Relaxed structures: P4/nmm NdOCl(001) on F-43m GaAs(100)

2 cells of NdOCl(001) on 2 of GaAs(100), with [1-10] along [001]; the film is strained by −0.9% and −0.9% in the plane and +1.2% along its normal. The learned potential PET-MAD placed the film on the substrate, for up to three pairs of terminations. DFT then relaxed up to 6 Å on each side of the interface, with the rest of the substrate held and the rest of the film rigid, and the same atoms of each slab alone.

The interface (16 As, 12 Cl, 16 Ga, 12 Nd and 12 O atoms), relaxed in r2SCAN+rVV10:
68
Lattice="3.9949 3.9949 0 -3.9949 3.9949 0 0 0 56" pbc="T T F"
Ga -3.994 3.994 7.179
As -0.006 2.286 7.274
As -0.003 5.702 7.273
Ga 1.994 1.995 8.781
Ga 1.993 5.991 8.78
As -2 3.992 10.229
As 1.999 3.991 10.227
Ga 0 0 11.636
Ga 0 3.995 11.636
As 0 1.998 13.049
As 0 5.992 13.049
Ga -1.997 1.997 14.461
Ga 1.998 1.998 14.461
As -1.998 3.995 15.873
As 1.997 3.995 15.873
Ga 0 0 17.286
Ga 0 3.995 17.286
As 0 1.998 18.698
As 0 5.992 18.698
Ga -1.997 1.997 20.111
Ga 1.998 1.998 20.111
As -1.998 3.995 21.523
As 1.997 3.995 21.523
Ga 0 0.002 22.947
Ga 0 3.997 22.932
As 0.001 2.012 24.352
As 0.001 5.983 24.353
Ga -1.996 2.001 25.785
Ga 1.998 2.002 25.785
As -2.287 3.999 27.266
As 2.288 3.999 27.267
Ga 0 3.998 27.56
Cl -0.002 2.101 29.601
Cl -0.002 5.895 29.601
Nd -1.995 3.999 30.939
Nd 1.992 3.999 30.939
O -0.002 0.004 32.122
O -1.999 2.001 32.145
O 1.996 2.001 32.145
O -0.002 3.999 32.166
Nd -0.002 1.999 33.346
Nd -0.002 5.998 33.346
Cl -1.999 3.999 34.686
Cl 1.996 3.999 34.686
Cl -0.002 2.001 36.434
Cl -0.002 5.996 36.434
Nd -2 3.998 37.778
Nd 1.996 3.998 37.778
O -0.002 0.005 38.983
O -1.999 2 38.984
O 1.996 2 38.984
O -0.002 4 38.983
Nd -0.002 2.002 40.188
Nd -0.002 5.997 40.188
Cl -1.999 3.999 41.533
Cl 1.996 3.999 41.533
Cl -0.002 2.001 43.281
Cl -0.002 5.996 43.281
Nd -1.999 3.999 44.682
Nd 1.996 3.999 44.682
O 0.003 0.005 45.936
O -1.996 2.002 45.938
O 1.999 2.002 45.938
O 0.003 4 45.936
Nd -0.002 2.001 47.197
Nd -0.002 5.996 47.197
Cl -2 4.001 48.647
Cl 1.995 4.001 48.647

The strained slab of P4/nmm NdOCl(001) alone (12 Cl, 12 Nd and 12 O atoms), relaxed in r2SCAN+rVV10:
36
Lattice="3.9949 3.9949 0 -3.9949 3.9949 0 0 0 33.6" pbc="T T F"
Cl -0.003 2.003 7.324
Cl -0.004 5.999 7.324
Nd -2.002 4 8.752
Nd 1.994 4 8.752
O -0.004 0.005 9.953
O -2.001 2.003 9.953
O 1.994 2.003 9.953
O -0.004 4 9.953
Nd -0.004 2.003 11.155
Nd -0.004 5.998 11.155
Cl -2.002 4 12.502
Cl 1.993 4 12.502
Cl -0.005 2.002 14.25
Cl -0.004 5.997 14.25
Nd -2.002 4 15.594
Nd 1.993 4 15.594
O -0.005 0.006 16.799
O -2.002 2.002 16.8
O 1.994 2.002 16.8
O -0.005 4.001 16.799
Nd -0.004 2.003 18.004
Nd -0.004 5.998 18.004
Cl -2.002 4 19.349
Cl 1.993 4 19.349
Cl -0.005 2.002 21.097
Cl -0.004 5.997 21.097
Nd -2.002 4 22.498
Nd 1.993 4 22.498
O 0 0.006 23.752
O -1.998 2.003 23.754
O 1.997 2.004 23.754
O 0 4.001 23.752
Nd -0.004 2.003 25.013
Nd -0.005 5.998 25.013
Cl -2.003 4.002 26.463
Cl 1.992 4.002 26.463

The interface (16 As, 12 Cl, 16 Ga, 12 Nd and 12 O atoms), relaxed in r2SCAN+rVV10:
68
Lattice="3.9949 3.9949 0 -3.9949 3.9949 0 0 0 60.48" pbc="T T F"
As 0.002 5.972 7.884
Ga -1.498 5.989 9.669
Ga 1.494 5.989 9.676
As -1.999 3.994 10.995
As 1.998 3.991 10.997
Ga 0 0.022 12.429
Ga -0.001 3.974 12.428
As 0 1.998 13.843
As 0 5.992 13.843
Ga -1.997 1.997 15.256
Ga 1.998 1.998 15.256
As -1.998 3.995 16.668
As 1.997 3.995 16.668
Ga 0 0 18.081
Ga 0 3.995 18.081
As 0 1.998 19.493
As 0 5.992 19.493
Ga -1.997 1.997 20.905
Ga 1.998 1.998 20.905
As -1.998 3.995 22.318
As 1.997 3.995 22.318
Ga 0 0 23.73
Ga 0 3.995 23.73
As 0.033 5.993 25.131
As -0.025 1.998 25.153
Ga -1.977 5.993 26.494
Ga 1.978 5.993 26.622
As 2.075 3.93 27.987
As -1.921 4.062 27.987
Ga 0.087 0.466 29.337
Ga 0.087 3.532 29.336
As -0.67 1.999 30.93
Cl 2.111 3.95 33.32
Cl -1.884 4.049 33.32
Nd 0.137 2.002 34.707
Nd 0.126 5.997 34.738
O -1.864 2.002 35.914
O -3.862 4.001 35.924
O 0.133 3.998 35.924
O -1.867 5.997 35.933
Nd -1.864 3.997 37.126
Nd 2.131 4.003 37.126
Cl 0.134 2.002 38.465
Cl 0.134 5.997 38.465
Cl -1.864 3.999 40.213
Cl 2.131 3.999 40.213
Nd 0.134 2.002 41.557
Nd 0.134 5.997 41.557
O -1.864 2.003 42.761
O -3.861 3.999 42.763
O 0.134 3.999 42.763
O -1.864 5.998 42.761
Nd -1.863 4 43.967
Nd 2.132 4 43.967
Cl 0.134 2.002 45.312
Cl 0.134 5.997 45.312
Cl -1.864 3.999 47.06
Cl 2.131 3.999 47.06
Nd 0.134 2.002 48.461
Nd 0.134 5.997 48.461
O -1.859 2.003 49.715
O -3.858 4.001 49.717
O 0.138 4.001 49.717
O -1.859 5.998 49.715
Nd -1.864 4 50.976
Nd 2.131 4 50.976
Cl 0.133 2.004 52.426
Cl 0.133 5.999 52.426
